Relaxed structures from a DFT study of these cases:
- a 2-atom Co cluster on monolayer 1T-SnS2
- a single Co adatom on monolayer 1T-SnS2
- a 3-atom Co cluster on monolayer 1T-SnS2

They can include metastable forms and reference structures, such as a clean host or a free molecule. Learned potentials proposed many of the starting structures, and made any amorphous part.

A clean slab (32 S and 16 Sn atoms), relaxed in r2SCAN+rVV10:
48
Lattice="14.6212 0 0 7.3106 12.6623 0 0 0 21.4" pbc="T T F"
S 3.655 2.11 2
S 7.311 2.11 2
S 10.966 2.11 2
S 14.621 2.11 2
S 5.483 5.276 2
S 9.138 5.276 2
S 12.793 5.276 2
S 16.449 5.276 2
S 7.311 8.442 2
S 10.966 8.442 2
S 14.621 8.442 2
S 18.276 8.442 2
S 9.138 11.607 2
S 12.793 11.607 2
S 16.449 11.607 2
S 20.104 11.607 2
Sn 0 0 3.466
Sn 3.655 0 3.466
Sn 7.311 0 3.466
Sn 10.966 0 3.466
Sn 1.828 3.166 3.466
Sn 5.483 3.166 3.466
Sn 9.138 3.166 3.466
Sn 12.794 3.166 3.466
Sn 3.655 6.331 3.466
Sn 7.311 6.331 3.466
Sn 10.966 6.331 3.466
Sn 14.621 6.331 3.466
Sn 5.483 9.497 3.466
Sn 9.138 9.497 3.466
Sn 12.793 9.497 3.466
Sn 16.449 9.497 3.466
S 1.828 1.055 4.932
S 5.483 1.055 4.932
S 9.138 1.055 4.932
S 12.793 1.055 4.932
S 3.655 4.221 4.932
S 7.311 4.221 4.932
S 10.966 4.221 4.932
S 14.621 4.221 4.932
S 5.483 7.386 4.932
S 9.138 7.386 4.932
S 12.793 7.386 4.932
S 16.449 7.386 4.932
S 7.311 10.552 4.932
S 10.966 10.552 4.932
S 14.621 10.552 4.932
S 18.276 10.552 4.932

A slab (1 Co, 32 S and 16 Sn atoms, net moment 1 μB), relaxed in r2SCAN+rVV10:
49
Lattice="14.6212 0 0 7.3106 12.6623 0 0 0 21.4" pbc="T T F"
S 3.827 2.025 1.805
S 14.47 2.021 1.797
S 16.462 5.463 1.804
S 7.317 2.111 2.035
S 10.957 2.114 2.029
S 5.495 5.282 2.011
S 9.14 5.28 2.027
S 12.777 5.289 2.023
S 7.317 8.438 2.019
S 10.967 8.44 2.042
S 18.277 8.452 2.023
S 9.143 11.584 2.015
S 16.439 11.605 2.031
S 20.096 11.598 2.018
S 14.609 8.437 2.054
S 12.785 11.599 2.055
Sn 1.831 3.165 2.617
Sn 7.306 -0.001 3.505
Sn 5.495 3.182 3.492
Sn 9.138 3.174 3.503
Sn 12.778 3.178 3.488
Sn 3.676 6.342 3.48
Sn 7.32 6.337 3.493
Sn 10.96 6.334 3.508
Sn 14.606 6.319 3.516
Sn 5.489 9.492 3.492
Sn 9.137 9.487 3.502
Sn 12.785 9.491 3.528
Sn 16.445 9.497 3.501
Sn 7.309 12.635 3.474
Sn 10.946 12.652 3.513
Sn 18.27 12.661 3.493
S 12.81 1.059 4.928
S 16.468 7.364 4.946
S 1.774 1.009 4.974
S 5.465 1.081 4.952
S 9.137 1.053 4.964
Co 1.899 3.18 4.987
S 7.321 4.226 4.96
S 10.948 4.226 4.968
S 14.594 4.195 4.965
S 3.776 4.312 5.031
S 5.492 7.399 4.952
S 9.136 7.386 4.971
S 12.782 7.386 4.985
S 7.303 10.531 4.957
S 10.958 10.541 4.982
S 14.625 10.555 4.978
S 18.275 10.552 4.958

A clean slab (32 S and 16 Sn atoms), relaxed in PBEsol:
48
Lattice="14.5828 0 0 7.2914 12.629 0 0 0 21.3437" pbc="T T F"
S 3.646 2.105 1.983
S 7.291 2.105 1.983
S 10.937 2.105 1.983
S 14.583 2.105 1.983
S 5.468 5.262 1.983
S 9.114 5.262 1.983
S 12.76 5.262 1.983
S 16.406 5.262 1.983
S 7.291 8.419 1.983
S 10.937 8.419 1.983
S 14.583 8.419 1.983
S 18.228 8.419 1.983
S 9.114 11.577 1.983
S 12.76 11.577 1.983
S 16.406 11.577 1.983
S 20.051 11.577 1.983
Sn 0 0 3.457
Sn 3.646 0 3.457
Sn 7.291 0 3.457
Sn 10.937 0 3.457
Sn 1.823 3.157 3.457
Sn 5.469 3.157 3.457
Sn 9.114 3.157 3.457
Sn 12.76 3.157 3.457
Sn 3.646 6.315 3.457
Sn 7.291 6.315 3.457
Sn 10.937 6.315 3.457
Sn 14.583 6.315 3.457
Sn 5.468 9.472 3.457
Sn 9.114 9.472 3.457
Sn 12.76 9.472 3.457
Sn 16.406 9.472 3.457
S 1.823 1.052 4.931
S 5.468 1.052 4.931
S 9.114 1.052 4.931
S 12.76 1.052 4.931
S 3.646 4.21 4.931
S 7.291 4.21 4.931
S 10.937 4.21 4.931
S 14.583 4.21 4.931
S 5.469 7.367 4.931
S 9.114 7.367 4.931
S 12.76 7.367 4.931
S 16.406 7.367 4.931
S 7.291 10.524 4.931
S 10.937 10.524 4.931
S 14.583 10.524 4.931
S 18.228 10.524 4.931

A slab (1 Co, 32 S and 16 Sn atoms, net moment 1 μB), relaxed in PBEsol:
49
Lattice="14.5828 0 0 7.2914 12.629 0 0 0 21.3437" pbc="T T F"
S 3.818 2.02 1.78
S 14.428 2.012 1.772
S 16.421 5.448 1.778
S 7.298 2.106 2.02
S 10.927 2.109 2.014
S 5.491 5.272 1.989
S 9.12 5.265 2.019
S 12.737 5.278 2.008
S 7.299 8.417 2.007
S 10.941 8.417 2.034
S 14.57 8.414 2.038
S 18.229 8.433 2.001
S 9.119 11.546 1.995
S 12.751 11.568 2.04
S 16.393 11.576 2.017
S 20.039 11.566 1.997
Sn 1.827 3.157 2.602
Sn 7.284 0.001 3.5
Sn 5.48 3.175 3.477
Sn 9.113 3.166 3.502
Sn 12.745 3.168 3.476
Sn 3.669 6.329 3.457
Sn 7.303 6.321 3.49
Sn 10.933 6.317 3.51
Sn 14.572 6.304 3.502
Sn 5.475 9.466 3.484
Sn 9.114 9.463 3.5
Sn 12.751 9.466 3.526
Sn 16.401 9.471 3.493
Sn 7.286 12.599 3.452
Sn 10.919 12.621 3.498
Sn 18.222 12.628 3.485
S 12.779 1.052 4.927
S 16.431 7.345 4.944
S 1.759 1.045 4.963
S 5.45 1.081 4.953
S 9.113 1.051 4.967
Co 1.897 3.162 4.959
S 7.294 4.216 4.967
S 10.923 4.214 4.976
S 14.604 4.157 4.951
S 3.713 4.283 5.012
S 5.475 7.376 4.953
S 9.113 7.367 4.979
S 12.751 7.364 4.992
S 7.284 10.507 4.958
S 10.926 10.518 4.988
S 14.586 10.527 4.98
S 18.229 10.523 4.956

A clean slab (32 S and 16 Sn atoms), relaxed in rev-vdW-DF2:
48
Lattice="14.7316 0 0 7.3658 12.7579 0 0 0 21.5616" pbc="T T F"
S 3.683 2.126 2.007
S 7.366 2.126 2.007
S 11.049 2.126 2.007
S 14.732 2.126 2.007
S 5.524 5.316 2.007
S 9.207 5.316 2.007
S 12.89 5.316 2.007
S 16.573 5.316 2.007
S 7.366 8.505 2.007
S 11.049 8.505 2.007
S 14.732 8.505 2.007
S 18.414 8.505 2.007
S 9.207 11.695 2.007
S 12.89 11.695 2.007
S 16.573 11.695 2.007
S 20.256 11.695 2.007
Sn 0 0 3.492
Sn 3.683 0 3.492
Sn 7.366 0 3.492
Sn 11.049 0 3.492
Sn 1.841 3.189 3.492
Sn 5.524 3.189 3.492
Sn 9.207 3.189 3.492
Sn 12.89 3.189 3.492
Sn 3.683 6.379 3.492
Sn 7.366 6.379 3.492
Sn 11.049 6.379 3.492
Sn 14.732 6.379 3.492
Sn 5.524 9.569 3.492
Sn 9.207 9.569 3.492
Sn 12.89 9.569 3.492
Sn 16.573 9.569 3.492
S 1.841 1.063 4.977
S 5.524 1.063 4.977
S 9.207 1.063 4.977
S 12.89 1.063 4.977
S 3.683 4.253 4.977
S 7.366 4.253 4.977
S 11.049 4.253 4.977
S 14.732 4.253 4.977
S 5.524 7.442 4.977
S 9.207 7.442 4.977
S 12.89 7.442 4.977
S 16.573 7.442 4.977
S 7.366 10.632 4.977
S 11.049 10.632 4.977
S 14.732 10.632 4.977
S 18.415 10.632 4.977

A slab (1 Co, 32 S and 16 Sn atoms, net moment 1 μB), relaxed in rev-vdW-DF2:
49
Lattice="14.7316 0 0 7.3658 12.7579 0 0 0 21.5616" pbc="T T F"
S 3.855 2.042 1.799
S 14.579 2.034 1.792
S 16.589 5.501 1.798
S 7.373 2.128 2.044
S 11.039 2.131 2.038
S 5.546 5.326 2.015
S 9.213 5.319 2.043
S 12.867 5.332 2.032
S 7.374 8.503 2.031
S 18.416 8.518 2.026
S 9.211 11.664 2.02
S 16.561 11.694 2.04
S 20.245 11.684 2.021
S 11.053 8.503 2.058
S 14.719 8.501 2.063
S 12.882 11.686 2.064
Sn 1.846 3.189 2.614
Sn 7.36 0.001 3.534
Sn 5.537 3.207 3.514
Sn 9.207 3.199 3.537
Sn 12.875 3.2 3.513
Sn 3.706 6.395 3.495
Sn 7.377 6.386 3.525
Sn 11.044 6.382 3.544
Sn 14.719 6.37 3.54
Sn 5.532 9.563 3.519
Sn 9.207 9.559 3.535
Sn 16.569 9.569 3.528
Sn 7.36 12.727 3.49
Sn 11.031 12.748 3.536
Sn 18.408 12.756 3.519
Sn 12.882 9.563 3.562
S 1.776 1.051 5.02
S 5.508 1.091 5
S 9.205 1.061 5.012
S 12.907 1.061 4.974
Co 1.915 3.193 4.999
S 14.748 4.201 5.008
S 7.371 4.259 5.013
S 11.032 4.258 5.022
S 9.206 7.442 5.024
S 12.879 7.44 5.04
S 16.599 7.421 4.991
S 5.532 7.452 5
S 7.358 10.612 5.005
S 11.038 10.624 5.035
S 14.735 10.635 5.026
S 18.414 10.631 5.002
S 3.753 4.328 5.065

A slab (2 Co, 32 S and 16 Sn atoms, net moment 2 μB), relaxed in r2SCAN+rVV10:
50
Lattice="14.6212 0 0 7.3106 12.6623 0 0 0 21.4" pbc="T T F"
S 7.32 2.17 1.561
S 12.595 11.477 1.81
S 16.646 11.48 1.814
S 3.57 2.092 1.967
S 11.053 2.094 1.965
S 14.623 2.093 2.035
S 12.803 5.276 2.025
S 16.448 5.279 2.029
S 5.467 5.377 1.966
S 9.157 5.376 1.962
S 14.624 8.405 2.017
S 7.31 8.434 2.11
S 10.959 8.449 2.054
S 18.287 8.448 2.063
S 9.137 11.613 2.1
S 20.107 11.613 2.101
Sn 14.619 12.607 2.481
Sn 5.294 3.298 3.276
Sn 9.325 3.296 3.274
Sn 12.832 3.167 3.495
Sn 16.409 3.167 3.495
Sn 14.621 6.325 3.494
Sn 10.993 6.359 3.504
Sn 18.25 6.361 3.511
Sn 12.797 9.463 3.504
Sn 16.444 9.463 3.511
Sn -0.001 -0.001 3.562
Sn 3.669 0.016 3.554
Sn 10.949 0.019 3.554
Sn 7.31 6.302 3.572
Sn 9.137 9.498 3.563
Sn 20.104 9.5 3.568
Co 7.309 2.143 3.975
S 3.654 4.212 4.923
S 10.965 4.214 4.918
S 1.814 1.087 4.993
S 12.801 1.085 4.993
S 7.313 4.22 5.01
S 14.619 4.227 4.974
S 12.797 7.345 4.98
S 16.442 7.344 4.989
S 5.456 7.373 5.002
S 9.161 7.373 4.998
S 14.616 10.459 4.962
S 7.309 10.551 5.033
S 10.991 10.553 4.985
S 18.243 10.559 4.99
Co 14.635 12.589 4.957
S 5.462 1.047 5.058
S 9.17 1.07 5.063

A slab (2 Co, 32 S and 16 Sn atoms), relaxed in r2SCAN+rVV10:
50
Lattice="14.6212 0 0 7.3106 12.6623 0 0 0 21.4" pbc="T T F"
S 14.621 8.265 1.464
S 10.812 8.356 1.849
S 18.43 8.355 1.848
S 12.786 11.808 1.797
S 16.455 11.808 1.798
S 7.31 2.159 2.027
S 5.479 5.284 2.049
S 9.142 5.284 2.049
S 3.635 2.1 2.062
S 10.985 2.099 2.062
S 14.621 2.076 2.089
S 12.806 5.229 2.059
S 16.436 5.229 2.059
S 7.311 8.467 2.105
S 9.126 11.602 2.092
S 20.114 11.601 2.092
Sn 12.82 9.505 2.61
Sn 16.422 9.505 2.61
Sn 7.31 0.06 3.465
Sn 5.467 3.181 3.514
Sn 9.154 3.18 3.514
Sn 7.311 6.341 3.529
Sn 10.985 6.31 3.508
Sn 18.259 6.31 3.508
Sn 10.966 12.654 3.544
Sn 18.275 12.653 3.545
Sn 1.827 3.13 3.554
Sn 12.795 3.13 3.555
Sn 14.622 6.256 3.565
Sn 9.155 9.51 3.575
Sn 20.087 9.509 3.575
Sn 7.31 12.652 3.582
S 1.835 1.037 5.03
S 12.786 1.036 5.031
S 5.483 1.085 4.956
S 9.138 1.085 4.956
S 3.658 4.21 4.993
S 7.311 4.234 4.978
S 10.964 4.209 4.994
S 14.622 4.158 5.026
S 12.781 7.338 5
S 16.464 7.34 5
S 5.45 7.378 4.982
S 9.173 7.378 4.982
Co 13.018 9.483 4.98
Co 16.221 9.484 4.979
S 11.062 10.518 4.975
S 18.179 10.515 4.974
S 7.311 10.552 5.045
S 14.619 10.88 5.194

A slab (2 Co, 32 S and 16 Sn atoms), relaxed in PBEsol:
50
Lattice="14.5828 0 0 7.2914 12.629 0 0 0 21.3437" pbc="T T F"
S 14.583 8.228 1.409
S 12.739 11.784 1.74
S 16.427 11.784 1.74
S 10.773 8.336 1.833
S 18.392 8.336 1.833
S 7.291 2.201 1.977
S 12.762 5.186 2.025
S 16.403 5.186 2.025
S 5.462 5.293 2.044
S 9.121 5.293 2.044
S 14.583 2.038 2.094
S 3.628 2.085 2.052
S 10.955 2.085 2.051
S 7.291 8.459 2.134
S 9.104 11.555 2.124
S 20.062 11.555 2.124
Sn 12.795 9.483 2.564
Sn 16.371 9.483 2.564
Sn 7.291 0.098 3.372
Sn 5.447 3.189 3.504
Sn 9.136 3.189 3.504
Sn 14.583 6.216 3.503
Sn 7.291 6.335 3.544
Sn 10.973 6.302 3.503
Sn 18.192 6.302 3.502
Sn 10.96 12.616 3.549
Sn 18.206 12.616 3.549
Sn 1.822 3.105 3.555
Sn 12.761 3.105 3.555
Sn 9.154 9.475 3.61
Sn 20.012 9.475 3.61
Sn 7.291 12.607 3.627
S 5.494 1.095 4.941
S 9.089 1.095 4.941
Co 13.098 9.458 4.909
Co 16.067 9.458 4.909
S 14.583 4.132 5.019
S 3.637 4.203 4.998
S 7.291 4.225 4.98
S 10.945 4.203 4.998
S 5.419 7.351 5.01
S 9.164 7.351 5.01
S 12.797 7.362 4.956
S 16.368 7.362 4.956
S 11.186 10.45 4.97
S 17.98 10.45 4.97
S 1.849 1.02 5.057
S 12.734 1.02 5.057
S 7.291 10.514 5.092
S 14.583 10.892 5.111

A slab (2 Co, 32 S and 16 Sn atoms), relaxed in rev-vdW-DF2:
50
Lattice="14.7316 0 0 7.3658 12.7579 0 0 0 21.5616" pbc="T T F"
S 14.731 8.329 1.416
S 10.889 8.422 1.848
S 18.574 8.422 1.848
S 12.869 11.903 1.764
S 16.594 11.903 1.764
S 7.366 2.216 2.008
S 3.664 2.11 2.077
S 11.068 2.11 2.077
S 14.732 2.065 2.119
S 12.897 5.243 2.056
S 16.566 5.243 2.056
S 5.517 5.341 2.066
S 9.215 5.341 2.066
S 7.366 8.541 2.149
S 9.196 11.676 2.141
S 20.268 11.676 2.141
Sn 12.925 9.58 2.579
Sn 16.538 9.58 2.579
Sn 7.366 0.096 3.421
Sn 5.503 3.22 3.542
Sn 9.228 3.22 3.542
Sn 11.083 6.364 3.537
Sn 18.38 6.363 3.537
Sn 1.841 3.139 3.593
Sn 12.891 3.139 3.593
Sn 14.732 6.276 3.564
Sn 7.366 6.397 3.573
Sn 9.243 9.572 3.636
Sn 20.22 9.572 3.636
Sn 11.068 12.748 3.583
Sn 18.396 12.748 3.583
Sn 7.366 12.737 3.656
S 5.545 1.107 4.992
S 9.187 1.107 4.992
S 3.677 4.245 5.046
S 11.055 4.245 5.046
S 7.366 4.27 5.027
S 12.912 7.436 5.024
S 16.551 7.436 5.024
Co 13.209 9.551 4.952
Co 16.254 9.55 4.952
S 11.283 10.565 5.026
S 18.18 10.565 5.026
S 1.863 1.031 5.102
S 12.868 1.031 5.102
S 14.732 4.168 5.076
S 5.478 7.428 5.051
S 9.254 7.428 5.051
S 7.366 10.622 5.132
S 14.732 10.976 5.16

A slab (3 Co, 32 S and 16 Sn atoms, net moment 3 μB), relaxed in r2SCAN+rVV10:
51
Lattice="14.6212 0 0 7.3106 12.6623 0 0 0 21.4" pbc="T T F"
S 3.65 2.522 0.509
S 7.431 2.038 1.91
S 14.502 2.038 1.901
S 9.012 11.486 1.883
S 12.925 11.494 1.9
S 5.495 5.43 1.957
S 16.446 5.432 1.961
S 10.969 2.122 2.147
S 9.129 5.252 2.128
S 12.809 5.255 2.132
S 7.286 8.387 2.086
S 10.975 8.369 2.052
S 14.653 8.392 2.104
S 18.277 8.482 2.111
S 16.433 11.628 2.143
S 20.116 11.625 2.127
Sn 2.097 2.99 2.376
Sn 5.207 2.985 2.361
Sn 10.962 12.399 3.031
Sn 9.119 9.418 3.493
Sn 12.813 9.423 3.51
Sn 0.047 0.02 3.57
Sn 7.259 0.029 3.597
Sn 10.967 0.011 3.596
Sn 9.114 3.171 3.61
Sn 12.82 3.17 3.609
Sn 7.294 6.296 3.606
Sn 10.968 6.301 3.59
Sn 14.641 6.296 3.615
Sn 18.281 6.366 3.552
Sn 5.493 9.517 3.574
Sn 16.442 9.52 3.588
Co 3.652 1.877 4.127
S 10.957 10.607 4.82
S 9.109 1.068 5.05
S 12.826 1.059 5.042
Co 1.938 3.246 5.016
Co 5.37 3.263 4.991
S 5.486 7.418 5.034
S 9.145 7.392 5.032
S 12.782 7.394 5.043
S 16.456 7.416 5.042
S 7.361 10.535 4.996
S 14.565 10.539 5.017
S 1.84 1.079 5.132
S 7.338 4.242 5.108
S 10.964 4.214 5.063
S 14.602 4.234 5.101
S 18.278 10.571 5.057
S 5.449 1.08 5.151
S 3.638 4.52 5.351

A slab (3 Co, 32 S and 16 Sn atoms, net moment 1 μB), relaxed in r2SCAN+rVV10:
51
Lattice="14.6212 0 0 7.3106 12.6623 0 0 0 21.4" pbc="T T F"
S 10.736 1.976 0.769
S 7.168 2.034 1.943
S 14.815 2.06 1.851
S 9.144 5.396 1.928
S 12.847 5.469 1.851
S 16.312 11.522 1.943
S 20.212 11.552 1.927
S 16.547 5.332 2.022
S 3.721 2.122 2.064
S 10.942 8.433 2.106
S 14.664 8.493 2.064
S 9.118 11.591 2.105
S 12.745 11.579 2.084
S 5.531 5.286 2.155
S 7.295 8.434 2.199
S 18.311 8.478 2.155
Sn 10.96 0.259 2.526
Sn 9.36 3.03 2.526
Sn 13.05 3.314 2.965
Sn 14.606 0.028 3.537
Sn 1.919 3.203 3.47
Sn 10.982 6.304 3.537
Sn 14.7 6.391 3.469
Sn 14.55 12.621 3.543
Sn 3.622 0.002 3.552
Sn 5.518 3.154 3.608
Sn 3.692 6.353 3.599
Sn 9.123 9.489 3.606
Sn 12.779 9.467 3.553
Sn 16.457 9.533 3.608
Sn 7.322 6.291 3.666
Sn 20.075 9.528 3.667
Co 11.307 2.307 4.259
S 14.599 4.209 4.78
Co 10.818 0.148 5.044
S 5.405 1.029 5.025
S 1.806 1.115 4.971
Co 9.192 2.963 5.044
S 3.64 4.232 5.026
S 12.835 7.338 4.971
S 16.45 7.368 5.026
S 10.949 10.542 5.033
S 14.561 10.498 5.025
S 12.784 1.012 5.118
S 7.331 4.14 5.082
S 10.924 4.234 5.118
S 9.168 7.346 5.054
S 5.484 7.387 5.112
S 7.291 10.599 5.055
S 18.216 10.61 5.083
S 8.784 0.851 5.293

A slab (3 Co, 32 S and 16 Sn atoms, net moment 5 μB), relaxed in r2SCAN+rVV10:
51
Lattice="14.6212 0 0 7.3106 12.6623 0 0 0 21.4" pbc="T T F"
S 3.657 2.585 0.405
S 7.434 2.021 1.885
S 14.498 2.022 1.883
S 9.008 11.512 1.909
S 12.925 11.513 1.911
S 5.465 5.438 2.016
S 16.469 5.439 2.016
S 10.967 8.395 2.028
S 10.966 2.108 2.104
S 9.117 5.271 2.083
S 12.816 5.271 2.083
S 7.272 8.4 2.099
S 14.66 8.401 2.101
S 20.12 11.616 2.15
S 18.278 8.435 2.187
S 16.433 11.616 2.151
Sn 2.11 2.97 2.282
Sn 5.2 2.97 2.284
Sn 10.966 12.398 3.078
Sn 10.966 6.313 3.536
Sn 9.114 9.431 3.495
Sn 12.816 9.431 3.497
Sn 0.05 0.035 3.606
Sn 7.26 0.035 3.608
Sn 10.966 0.006 3.588
Sn 9.127 3.182 3.558
Sn 12.804 3.181 3.556
Sn 7.305 6.305 3.602
Sn 14.627 6.304 3.603
Sn 16.446 9.514 3.614
Sn 20.108 9.514 3.613
Sn 3.656 6.324 3.693
Co 3.655 1.918 4.051
S 10.964 10.597 4.83
S 9.12 1.09 5.027
S 12.81 1.089 5.027
Co 5.457 3.245 4.961
Co 16.478 3.249 4.959
S 10.966 4.224 5.008
S 9.163 7.395 5.013
S 12.768 7.394 5.015
S 7.365 10.546 5.02
S 14.565 10.546 5.021
S 1.908 1.022 5.145
S 5.399 1.019 5.146
S 7.424 4.263 5.102
S 14.506 4.26 5.1
S 5.52 7.411 5.085
S 16.411 7.41 5.085
S 18.275 10.579 5.083
S 3.657 4.432 5.442

A slab (3 Co, 32 S and 16 Sn atoms), relaxed in PBEsol:
51
Lattice="14.5828 0 0 7.2914 12.629 0 0 0 21.3437" pbc="T T F"
S 3.646 2.16 1.175
S 5.515 5.449 1.794
S 16.359 5.449 1.794
S 7.459 2.011 1.857
S 14.415 2.011 1.857
S 9.025 11.523 1.942
S 12.849 11.523 1.942
S 9.139 5.252 2.046
S 12.735 5.252 2.046
S 7.277 8.414 2.04
S 10.937 8.396 2.018
S 14.597 8.414 2.04
S 10.937 2.1 2.106
S 18.228 8.457 2.052
S 16.401 11.585 2.108
S 20.055 11.585 2.108
Sn 1.866 3.129 2.583
Sn 5.426 3.129 2.583
Sn 10.937 12.437 3.175
Sn 18.228 6.323 3.45
Sn 7.306 6.314 3.512
Sn 10.937 6.303 3.535
Sn 14.569 6.314 3.512
Sn 9.109 9.418 3.505
Sn 12.765 9.418 3.505
Sn 10.937 0.005 3.597
Sn 9.121 3.173 3.571
Sn 12.753 3.173 3.571
Sn 5.472 9.465 3.562
Sn 16.402 9.465 3.562
Sn 7.297 12.627 3.575
Sn 14.577 12.627 3.575
Co 3.646 1.779 4.559
S 10.937 10.548 4.891
S 9.101 1.064 5.047
S 12.773 1.064 5.047
Co 5.498 3.243 4.981
Co 16.376 3.243 4.981
S 10.937 4.227 5.042
S 5.469 7.338 4.982
S 16.405 7.338 4.982
S 9.135 7.374 5.004
S 12.739 7.374 5.004
S 7.324 10.482 5.013
S 14.55 10.482 5.013
S 18.229 10.511 5.045
S 3.646 4.178 5.067
S 7.33 4.273 5.053
S 14.544 4.273 5.053
S 1.726 1.15 5.193
S 5.565 1.15 5.193

A slab (3 Co, 32 S and 16 Sn atoms, net moment 0.8 μB), relaxed in rev-vdW-DF2:
51
Lattice="14.7316 0 0 7.3658 12.7579 0 0 0 21.5616" pbc="T T F"
S 3.683 2.165 1.249
S 5.579 5.51 1.788
S 16.518 5.51 1.788
S 7.532 2.023 1.879
S 14.565 2.023 1.879
S 11.049 8.48 2.04
S 9.127 11.642 1.98
S 12.97 11.642 1.98
S 11.049 2.122 2.126
S 9.235 5.301 2.062
S 12.862 5.301 2.062
S 7.359 8.508 2.06
S 14.739 8.508 2.06
S 18.414 8.547 2.072
S 16.566 11.702 2.137
S 20.262 11.702 2.137
Sn 1.862 3.189 2.604
Sn 5.503 3.189 2.604
Sn 11.049 12.572 3.228
Sn 7.383 6.379 3.532
Sn 14.715 6.379 3.532
Sn 18.414 6.393 3.486
Sn 9.205 9.512 3.545
Sn 12.892 9.512 3.545
Sn 11.049 0.005 3.628
Sn 9.214 3.204 3.604
Sn 12.883 3.203 3.604
Sn 11.049 6.367 3.558
Sn 5.528 9.561 3.594
Sn 16.569 9.561 3.595
Sn 7.37 12.749 3.629
Sn 14.728 12.749 3.628
Co 3.683 1.705 4.741
S 11.049 10.628 4.946
Co 5.531 3.262 5.016
Co 16.567 3.262 5.016
S 5.535 7.418 5.023
S 9.222 7.439 5.041
S 12.876 7.439 5.041
S 16.563 7.418 5.023
S 9.204 1.077 5.097
S 12.893 1.077 5.097
S 3.683 4.245 5.105
S 7.387 4.312 5.078
S 11.049 4.275 5.082
S 14.711 4.312 5.078
S 7.391 10.581 5.065
S 14.706 10.581 5.065
S 18.415 10.622 5.088
S 1.705 1.157 5.29
S 5.661 1.157 5.29
